Relaxed surfaces of Pr2HgSi2 (P4/mbm)

Miller indices refer to the conventional cell with roughly a = 7.4 Å, c = 4.4 Å. A slab's termination, or an adsorbate's site, needn't be the most stable one. Unless it was free, the lattice is the bulk crystal's, which may come from another functional.

A (110) slab (12 Hg, 24 Pr and 24 Si atoms), relaxed in r2SCAN with the first 28 atoms held:
60
Lattice="8.7656 0 0 0 10.4891 0 0 0 31.2937" pbc="T T F"
Si 2.191 7.867 12.31
Si 6.574 7.867 12.31
Pr 0 2.622 13.025
Pr 4.383 2.622 13.025
Hg 2.191 0 13.753
Hg 6.574 0 13.753
Hg 2.191 5.245 13.753
Hg 6.574 5.245 13.753
Pr 0 7.867 14.481
Pr 4.383 7.867 14.481
Si 2.191 2.622 15.196
Si 6.574 2.622 15.196
Pr 0 0.728 16.375
Pr 4.383 0.728 16.375
Pr 0 4.516 16.375
Pr 4.383 4.516 16.375
Si 2.191 6.687 16.375
Si 6.574 6.687 16.375
Si 2.191 9.046 16.375
Si 6.574 9.046 16.375
Si 2.191 2.622 17.555
Si 6.574 2.622 17.555
Pr 0 7.867 18.269
Pr 4.383 7.867 18.269
Hg 2.191 0 18.998
Hg 6.574 0 18.998
Hg 2.191 5.245 18.998
Hg 6.574 5.245 18.998
Pr 0 7.867 7.951
Hg 1.957 0.023 8.571
Hg 6.809 0.023 8.571
Hg 1.957 5.222 8.571
Hg 6.809 5.222 8.571
Pr 0 2.622 9.145
Pr 4.383 2.622 9.178
Si 2.119 7.867 9.951
Si 6.646 7.867 9.951
Si 2.207 1.457 11.073
Si 6.559 1.457 11.073
Si 2.207 3.787 11.073
Si 6.559 3.787 11.073
Pr 4.383 6.002 11.055
Pr 4.383 9.732 11.055
Pr 0 5.948 11.258
Pr 0 9.785 11.258
Pr 4.383 2.622 19.639
Pr 0 2.622 19.792
Si 2.137 7.867 20.43
Si 6.629 7.867 20.43
Si 2.215 1.446 21.602
Si 6.551 1.446 21.602
Si 2.215 3.799 21.602
Si 6.551 3.799 21.602
Pr 4.383 6.014 21.62
Pr 4.383 9.719 21.62
Pr 0 5.967 21.772
Pr 0 9.767 21.772
Si 2.204 7.867 22.736
Si 6.561 7.867 22.736
Pr 4.383 2.622 23.246

A (110) slab (6 Hg, 12 Pr and 12 Si atoms), relaxed in r2SCAN with the first 12 atoms held:
30
Lattice="4.3828 0 0 0 10.4891 0 0 0 30.5795" pbc="T T F"
Si 2.191 7.867 12.31
Pr 0 2.622 13.025
Hg 2.191 0 13.753
Hg 2.191 5.245 13.753
Pr 0 7.867 14.481
Si 2.191 2.622 15.196
Pr 0 0.728 16.375
Pr 0 4.516 16.375
Si 2.191 6.687 16.375
Si 2.191 9.046 16.375
Si 2.191 2.622 17.555
Pr 0 7.867 18.269
Pr 0 7.867 7.933
Hg 2.191 5.314 8.515
Hg 2.191 10.419 8.515
Pr 0 2.622 9.111
Si 2.191 7.867 9.955
Si 2.191 1.452 10.967
Si 2.191 3.793 10.967
Pr 0 5.963 11.199
Pr 0 9.771 11.199
Hg 2.191 5.267 19.067
Hg 2.191 10.467 19.067
Pr 0 2.622 19.741
Si 2.191 7.867 20.447
Si 2.191 1.442 21.463
Si 2.191 3.803 21.463
Pr 0 5.93 21.792
Pr 0 9.803 21.792
Si 2.191 7.867 22.755

A (210) slab (16 Hg, 32 Pr and 32 Si atoms), relaxed in r2SCAN:
80
Lattice="4.3828 0 0 0 33.1695 0 0 0 28.8278" pbc="T T F"
Hg 2.191 31.765 7.861
Si 2.191 11.952 8.366
Si 2.191 28.779 8.412
Si 2.191 24.485 8.536
Si 2.191 7.691 8.734
Pr 0 26.599 8.697
Pr 0 9.807 8.759
Pr 0 17.602 9.175
Pr 0 0.792 9.384
Pr 0 22.62 9.389
Hg 2.191 20.036 9.481
Pr 0 5.855 9.645
Hg 2.191 3.289 9.748
Pr 0 13.501 9.823
Pr 0 30.128 10.063
Si 2.191 15.723 10.233
Si 2.191 11.316 10.581
Si 2.191 27.984 10.619
Si 2.191 32.196 10.828
Hg 2.191 25.053 11.086
Hg 2.191 8.324 11.248
Si 2.191 17.823 11.295
Si 2.191 1.206 11.613
Si 2.191 22.062 11.556
Si 2.191 5.347 11.851
Pr 0 19.852 12.126
Pr 0 3.185 12.464
Hg 2.191 13.342 12.546
Pr 0 10.613 12.641
Pr 0 16.013 12.604
Pr 0 27.25 12.665
Hg 2.191 29.942 12.761
Pr 0 32.601 12.99
Pr 0 23.405 13.295
Pr 0 6.748 13.513
Si 2.191 21.253 13.793
Si 2.191 25.449 13.943
Si 2.191 8.84 13.999
Si 2.191 4.62 14.137
Hg 2.191 18.233 14.213
Hg 2.191 1.668 14.614
Si 2.191 15.281 14.69
Si 2.191 11.062 14.829
Si 2.191 27.622 14.885
Si 2.191 31.818 15.035
Pr 0 13.154 15.315
Pr 0 29.666 15.533
Pr 0 20.47 15.838
Hg 2.191 23.129 16.067
Pr 0 3.889 16.224
Pr 0 9.289 16.187
Pr 0 25.821 16.163
Hg 2.191 6.559 16.282
Pr 0 16.717 16.363
Pr 0 0.05 16.701
Si 2.191 14.555 16.977
Si 2.191 18.696 17.215
Si 2.191 31.01 17.271
Si 2.191 2.078 17.533
Hg 2.191 11.578 17.58
Hg 2.191 28.018 17.742
Si 2.191 20.875 18
Si 2.191 8.586 18.247
Si 2.191 25.087 18.209
Si 2.191 4.179 18.595
Pr 0 22.944 18.765
Pr 0 6.4 19.005
Hg 2.191 16.613 19.079
Pr 0 14.047 19.183
Hg 2.191 33.035 19.346
Pr 0 19.11 19.443
Pr 0 30.451 19.439
Pr 0 2.3 19.653
Pr 0 10.094 20.068
Si 2.191 12.211 20.094
Pr 0 26.472 20.131
Si 2.191 28.587 20.292
Si 2.191 24.292 20.415
Si 2.191 7.95 20.462
Hg 2.191 21.306 20.967

A (201) slab (8 Hg, 16 Pr and 16 Si atoms), relaxed in r2SCAN:
40
Lattice="7.4169 0 0 0 11.4825 0 0 0 25.3266" pbc="T T F"
Si 6.486 3.315 7.822
Si 4.639 9.056 7.822
Pr 6.033 0.245 8.065
Pr 5.092 5.986 8.065
Hg 3.752 2.966 8.66
Hg 7.374 8.707 8.66
Si 0.851 2.142 8.841
Pr 1.326 5.243 8.822
Si 2.858 7.883 8.841
Pr 2.383 10.984 8.822
Si 4.524 0.843 10.577
Si 6.601 6.585 10.577
Pr 6.121 3.487 10.93
Pr 5.005 9.228 10.93
Hg 0.026 0.367 11.234
Hg 3.683 6.108 11.234
Pr 2.363 2.812 11.649
Pr 1.345 8.553 11.649
Si 0.842 5.48 11.836
Si 2.867 11.221 11.836
Si 4.55 4.063 13.491
Si 6.575 9.804 13.491
Pr 5.054 0.99 13.678
Pr 6.072 6.731 13.678
Hg 7.391 3.434 14.093
Hg 3.734 9.176 14.093
Pr 1.296 0.315 14.397
Pr 2.412 6.056 14.397
Si 2.893 2.958 14.749
Si 0.815 8.699 14.749
Si 6.566 1.66 16.485
Pr 5.034 4.3 16.504
Si 4.559 7.401 16.485
Pr 6.091 10.041 16.504
Hg 3.665 0.835 16.666
Hg 0.043 6.576 16.666
Pr 1.384 3.557 17.262
Pr 2.325 9.298 17.262
Si 0.931 0.487 17.505
Si 2.778 6.228 17.505

A (211) slab (8 Hg, 16 Pr and 16 Si atoms), relaxed in r2SCAN with the first 17 atoms held:
40
Lattice="8.6151 0 0 4.1557 10.5811 0 0 0 25.2946" pbc="T T F"
Si 9.181 6.27 10.605
Pr 6.196 7.181 10.792
Hg 2.078 0.092 10.902
Pr 2.116 3.584 11.013
Si 7.745 4.495 11.2
Si 4.552 1.719 11.333
Pr 9.388 9.248 11.38
Hg 3.041 6.728 12.225
Si 5.989 1.155 13.117
Pr 5.309 4.207 13.07
Si 6.952 8.961 13.25
Pr 3.966 9.872 13.437
Hg 8.463 2.783 13.547
Pr 8.501 6.275 13.657
Si 5.515 7.186 13.845
Pr 3.003 1.358 14.025
Si 2.323 4.41 13.977
Si 6.064 6.657 7.749
Pr 5.148 9.541 7.87
Si 2.7 3.744 8.005
Pr 8.367 4.639 8.15
Pr 4.288 1.03 8.422
Si 1.403 1.867 8.4
Hg 8.254 8.177 8.501
Si 10.817 9.593 8.614
Hg 5.38 3.986 8.652
Pr 3.048 6.606 8.757
Pr 7.47 1.591 10.34
Si 3.683 9.099 10.44
Hg 9.47 9.285 14.96
Pr 3.004 6.886 15.731
Si 3.831 3.906 15.796
Si 0.479 1.04 16.015
Hg 6.402 5.27 15.99
Pr 6.183 1.796 16.071
Pr 6.395 8.878 16.339
Si 11.966 9.735 16.464
Pr 9.487 3.941 16.594
Si 8.555 6.793 16.712
Hg 3.172 1.285 17.215

A (310) slab (10 Hg, 20 Pr and 20 Si atoms), relaxed in r2SCAN with the first 14 atoms held:
50
Lattice="4.3828 0 0 0 23.4544 0 0 0 26.2321" pbc="T T F"
Pr 0 12.053 11.292
Si 2.191 4.808 11.416
Si 2.191 6.919 12.471
Pr 0 23.129 12.595
Pr 0 19.285 12.79
Si 2.191 17.063 12.998
Hg 2.191 2.345 13.116
Hg 2.191 14.073 13.116
Si 2.191 11.082 13.234
Pr 0 8.861 13.442
Pr 0 5.017 13.637
Si 2.191 21.227 13.761
Si 2.191 23.337 14.816
Pr 0 16.092 14.94
Pr 0 13.981 8.035
Pr 0 9.878 8.149
Si 2.191 20.937 8.22
Si 2.191 7.901 8.437
Si 2.191 1.756 8.538
Hg 2.191 4.838 8.5
Hg 2.191 16.385 8.578
Pr 0 23.015 8.603
Pr 0 18.97 8.801
Si 2.191 11.963 8.869
Si 2.191 13.961 10.142
Pr 0 6.758 10.218
Pr 0 2.896 10.353
Si 2.191 0.722 10.66
Hg 2.191 9.399 10.791
Hg 2.191 21.137 10.827
Si 2.191 18.16 10.88
Pr 0 15.899 11.179
Pr 0 12.246 15.053
Hg 2.191 7.008 15.405
Si 2.191 9.986 15.352
Hg 2.191 18.746 15.441
Si 2.191 3.969 15.572
Pr 0 1.795 15.879
Pr 0 21.387 16.014
Si 2.191 14.184 16.09
Pr 0 9.175 17.432
Si 2.191 16.182 17.363
Pr 0 5.13 17.629
Si 2.191 2.935 17.694
Hg 2.191 11.761 17.654
Hg 2.191 23.307 17.732
Si 2.191 20.244 17.795
Si 2.191 7.209 18.012
Pr 0 18.267 18.083
Pr 0 14.164 18.197

A (221) slab (10 Hg, 20 Pr and 20 Si atoms), relaxed in r2SCAN with the first 19 atoms held:
50
Lattice="10.4891 0 0 5.2446 10.2148 0 0 0 26.299" pbc="T T F"
Hg 5.245 2.949 11.268
Hg 10.489 2.949 11.268
Si 11.932 8.056 11.268
Si 14.291 8.056 11.268
Pr 13.111 5.203 11.768
Si 7.867 7.451 12.281
Pr 5.973 9.937 12.393
Pr 9.761 9.937 12.393
Si 2.622 2.208 12.506
Pr 7.867 4.455 13.018
Si 6.687 1.602 13.518
Si 9.046 1.602 13.518
Hg 5.245 6.71 13.518
Hg 10.489 6.71 13.518
Pr 13.111 8.964 14.019
Si 2.622 0.997 14.531
Pr 4.516 3.483 14.644
Pr 11.218 3.483 14.644
Si 13.111 5.969 14.756
Si 13.111 10.188 7.805
Pr 6.052 2.486 7.988
Pr 9.682 2.486 7.988
Si 7.867 4.825 8.03
Pr 13.111 7.269 8.578
Si 3.795 4.255 8.989
Si 11.938 4.255 8.989
Hg 5.129 9.649 9.167
Hg 10.604 9.649 9.167
Pr 2.622 1.47 9.553
Si 7.867 3.697 10.073
Pr 5.999 6.223 10.057
Pr 9.735 6.223 10.057
Si 7.867 8.688 10.223
Pr 7.867 0.727 10.841
Pr 7.867 8.165 15.178
Si 6.695 5.354 15.762
Si 9.039 5.354 15.762
Hg 5.334 0.075 15.934
Hg 10.399 0.075 15.934
Pr 7.867 2.393 16.424
Si 2.622 4.74 16.813
Pr 4.49 7.201 16.916
Pr 11.244 7.201 16.916
Si 13.111 9.639 17.014
Pr 2.622 1.646 17.51
Hg 5.252 3.892 17.818
Hg 10.481 3.892 17.818
Si 6.706 9.039 17.948
Si 9.028 9.039 17.948
Pr 7.867 6.235 18.394
